Relaxed structures: Immm LiC(112) on Fm-3m BaF2(111)

3 cells of LiC(112) on 4 of BaF2(111), with [1-31] along [1-21]; the film is strained by −2.1% and −4.9% in the plane and +3.7% along its normal. The learned potential PET-MAD placed the film on the substrate, for up to three pairs of terminations. DFT then relaxed up to 6 Å on each side of the interface, with the rest of the substrate held and the rest of the film rigid, and the same atoms of each slab alone.

The interface (24 Ba, 60 C, 48 F and 60 Li atoms), relaxed in r2SCAN+rVV10:
192
Lattice="0 7.5386 0 -8.7048 0 0 0 0 53.76" pbc="T T F"
F -6.528 3.768 6.942
F -2.176 3.768 6.942
F -4.352 7.537 6.942
F 0 7.537 6.942
Ba -6.532 1.251 7.767
Ba -2.179 1.251 7.767
Ba -4.355 5.02 7.767
Ba -0.003 5.02 7.767
F -4.353 2.509 8.675
F -0.001 2.509 8.675
F -6.529 6.278 8.675
F -2.177 6.278 8.675
F -6.528 1.258 10.412
F -2.175 1.258 10.412
F -4.352 5.028 10.412
F 0.001 5.028 10.412
Ba -4.357 2.512 11.321
Ba -0.004 2.512 11.321
Ba -6.533 6.282 11.321
Ba -2.181 6.282 11.321
F -4.352 0 12.222
F 0 0 12.222
F -6.529 3.769 12.222
F -2.176 3.769 12.222
F -4.352 2.513 13.999
F 0 2.513 13.999
F -6.529 6.282 13.999
F -2.176 6.282 13.999
Ba -4.352 0 14.888
Ba 0 0 14.888
Ba -6.529 3.769 14.888
Ba -2.176 3.769 14.888
F -6.529 1.256 15.776
F -2.176 1.256 15.776
F -4.352 5.026 15.776
F 0 5.026 15.776
F -4.352 0 17.553
F 0 0 17.553
F -6.529 3.769 17.553
F -2.176 3.769 17.553
Ba -6.529 1.256 18.441
Ba -2.176 1.256 18.441
Ba -4.352 5.026 18.441
Ba 0 5.026 18.441
F -4.352 2.513 19.33
F 0 2.513 19.33
F -6.529 6.282 19.33
F -2.176 6.282 19.33
F -6.529 1.256 21.107
F -2.176 1.256 21.107
F -4.352 5.026 21.107
F 0 5.026 21.107
Ba -4.33 2.508 22.011
Ba -0.009 2.521 21.994
Ba -6.534 6.275 22.004
Ba -2.185 6.276 21.996
F -4.359 0.005 22.893
F -6.504 3.731 22.872
F -0.018 7.533 22.915
F -2.185 3.802 22.951
F -0.049 2.519 24.609
F -6.418 6.2 24.634
F -4.212 2.424 24.725
F -2.272 6.332 24.676
Ba -6.508 3.64 25.53
Ba -0.099 0.051 25.555
Ba -4.431 7.46 25.569
Ba -2.132 3.865 25.684
F -8.516 5.113 26.076
F -6.619 1.041 26.336
F -4.421 4.847 26.894
F -1.29 1.874 27.147
Li -8.15 5.428 27.977
C -1.597 6.239 28.078
Li -6.469 0.805 28.226
C -4.272 1.491 28.206
C -7.197 3.638 28.342
Li -2.079 0.77 28.416
Li -4.948 3.478 28.407
C -1.581 5.074 28.534
Li -3.731 5.778 28.454
C -4.306 0.304 28.598
Li -0.676 3.018 28.564
C -7.26 2.582 28.998
C -7.307 6.781 29.542
C -4.408 4.68 30.178
C -1.508 2.056 30.271
Li -5.137 6.687 30.317
Li -2.228 4.042 30.361
Li -0.879 6.453 30.359
Li -7.948 1.3 30.518
Li -3.737 1.572 30.483
Li -6.653 4.164 30.481
C -7.372 6.354 30.718
C -1.521 0.908 30.752
C -4.44 3.588 30.779
C -4.489 0.363 32.12
C -1.56 5.328 32.087
C -7.379 2.962 32.209
Li -5.19 2.38 32.411
Li -8.082 5.008 32.404
Li -2.271 7.328 32.408
Li -0.897 2.324 32.521
Li -3.807 4.841 32.529
Li -6.694 7.335 32.584
C -7.41 1.824 32.725
C -1.632 4.314 32.808
C -4.527 6.84 32.775
C -1.631 1.14 34.192
C -4.532 3.653 34.192
C -7.434 6.166 34.192
Li -8.177 0.617 34.459
Li -3.909 0.585 34.539
Li -6.81 3.098 34.539
Li -2.373 3.13 34.459
Li -5.275 5.643 34.459
Li -1.007 5.611 34.539
C -1.751 0.061 34.808
C -4.653 2.574 34.808
C -7.554 5.087 34.808
C -7.517 1.969 36.219
C -1.714 4.482 36.219
C -4.616 6.994 36.219
Li -5.359 1.446 36.486
Li -8.26 3.959 36.486
Li -2.457 6.471 36.486
Li -1.09 1.414 36.565
Li -3.992 3.926 36.565
Li -6.894 6.439 36.565
C -7.638 0.89 36.835
C -1.834 3.403 36.835
C -4.736 5.916 36.835
C -1.797 0.284 38.245
C -4.699 2.797 38.245
C -7.601 5.31 38.245
Li -2.54 2.274 38.513
Li -5.442 4.787 38.513
Li -8.343 7.3 38.513
Li -6.977 2.242 38.592
Li -1.174 4.755 38.592
Li -4.075 7.268 38.592
C -4.819 1.718 38.861
C -7.721 4.231 38.861
C -1.918 6.744 38.861
C -7.684 1.113 40.272
C -1.881 3.626 40.272
C -4.782 6.139 40.272
Li -5.525 0.59 40.539
Li -8.427 3.103 40.539
Li -2.623 5.615 40.539
Li -1.257 0.557 40.619
Li -4.159 3.07 40.619
Li -7.06 5.583 40.619
C -7.804 0.034 40.888
C -2.001 2.547 40.888
C -4.902 5.06 40.888
C -4.915 1.863 42.298
C -7.816 4.376 42.298
C -2.013 6.889 42.298
Li -2.738 1.352 42.54
Li -5.64 3.865 42.54
Li -8.541 6.378 42.54
Li -7.16 1.273 42.657
Li -1.357 3.785 42.657
Li -4.258 6.298 42.657
C -4.972 0.779 42.908
C -7.873 3.291 42.908
C -2.07 5.804 42.908
C -7.902 0.053 44.291
C -2.099 2.566 44.291
C -5 5.079 44.291
Li -8.616 2.087 44.593
Li -2.813 4.599 44.593
Li -5.715 7.112 44.593
Li -4.362 2.062 44.691
Li -7.264 4.575 44.691
Li -1.461 7.087 44.691
C -2.198 1.563 45.022
C -5.1 4.076 45.022
C -8.001 6.589 45.022
C -5.124 0.913 46.382
C -8.026 3.426 46.382
C -2.223 5.939 46.382
Li -3.069 0.286 46.513
Li -5.97 2.799 46.513
Li -0.167 5.311 46.513
Li -7.275 0.376 46.676
Li -1.472 2.888 46.676
Li -4.373 5.401 46.676
C -8.078 2.261 46.821
C -2.275 4.774 46.821
C -5.177 7.287 46.821

The strained slab of Immm LiC(112) alone (60 C and 60 Li atoms), relaxed in r2SCAN+rVV10:
120
Lattice="0 7.5386 0 -8.7048 0 0 0 0 32" pbc="T T F"
C -4.317 1.38 6.717
C -7.219 3.892 6.717
C -1.415 6.405 6.717
Li -2.177 0.76 6.848
Li -5.079 3.273 6.847
Li -7.98 5.786 6.847
Li -6.405 0.841 7.033
Li -0.602 3.353 7.035
Li -3.503 5.866 7.033
C -4.329 0.213 7.161
C -7.231 2.726 7.162
C -1.428 5.239 7.163
C -1.453 2.072 8.518
C -4.355 4.585 8.516
C -7.256 7.097 8.516
Li -7.99 1.568 8.843
Li -2.188 4.082 8.843
Li -5.089 6.595 8.842
Li -3.74 1.551 8.948
Li -6.642 4.063 8.948
Li -0.839 6.576 8.948
C -1.545 1.06 9.239
C -4.447 3.574 9.239
C -7.348 6.086 9.239
C -4.482 0.361 10.626
C -7.383 2.873 10.627
C -1.58 5.386 10.627
Li -5.188 2.365 10.875
Li -8.089 4.878 10.875
Li -2.286 7.391 10.875
Li -0.906 2.3 10.997
Li -3.807 4.814 10.998
Li -6.709 7.326 10.997
C -7.43 1.778 11.222
C -1.627 4.291 11.223
C -4.529 6.804 11.223
C -1.643 1.108 12.645
C -4.545 3.621 12.645
C -7.447 6.134 12.645
Li -8.189 0.585 12.912
Li -2.386 3.098 12.912
Li -5.288 5.611 12.912
Li -3.921 0.553 12.991
Li -6.823 3.066 12.991
Li -1.02 5.578 12.991
C -1.764 0.029 13.261
C -4.665 2.542 13.261
C -7.567 5.055 13.261
C -7.53 1.936 14.671
C -1.727 4.449 14.671
C -4.628 6.962 14.671
Li -5.371 1.413 14.939
Li -8.273 3.926 14.939
Li -2.47 6.439 14.939
Li -1.103 1.381 15.018
Li -4.005 3.894 15.018
Li -6.906 6.407 15.018
C -7.65 0.858 15.287
C -1.847 3.37 15.287
C -4.749 5.883 15.287
C -1.81 0.252 16.698
C -4.712 2.765 16.698
C -7.613 5.278 16.698
Li -6.989 2.209 17.045
Li -2.553 2.242 16.965
Li -1.186 4.722 17.045
Li -5.455 4.755 16.965
Li -4.088 7.235 17.045
Li -8.356 7.267 16.965
C -4.832 1.686 17.314
C -7.734 4.199 17.314
C -1.93 6.712 17.314
C -7.697 1.08 18.725
C -1.893 3.593 18.725
C -4.795 6.106 18.725
Li -5.538 0.557 18.992
Li -8.439 3.07 18.992
Li -2.636 5.583 18.992
Li -1.27 0.525 19.072
Li -4.171 3.038 19.072
Li -7.073 5.551 19.072
C -7.817 0.002 19.341
C -2.014 2.515 19.341
C -4.915 5.027 19.341
C -4.928 1.831 20.751
C -7.829 4.344 20.751
C -2.026 6.857 20.751
Li -2.751 1.32 20.993
Li -5.653 3.832 20.993
Li -8.554 6.345 20.993
Li -7.173 1.24 21.11
Li -1.369 3.753 21.11
Li -4.271 6.266 21.11
C -4.984 0.746 21.361
C -7.886 3.259 21.361
C -2.083 5.772 21.361
C -7.915 0.02 22.744
C -2.112 2.533 22.744
C -5.013 5.046 22.744
Li -8.629 2.054 23.046
Li -2.826 4.567 23.046
Li -5.727 7.08 23.046
Li -4.375 2.029 23.144
Li -7.277 4.542 23.144
Li -1.474 7.055 23.144
C -2.211 1.531 23.475
C -5.112 4.044 23.475
C -8.014 6.557 23.475
C -5.137 0.881 24.835
C -8.039 3.394 24.835
C -2.235 5.906 24.835
Li -3.081 0.253 24.966
Li -5.983 2.766 24.966
Li -0.18 5.279 24.966
Li -7.288 0.343 25.129
Li -1.485 2.856 25.129
Li -4.386 5.369 25.129
C -8.091 2.228 25.274
C -2.288 4.741 25.274
C -5.189 7.254 25.274
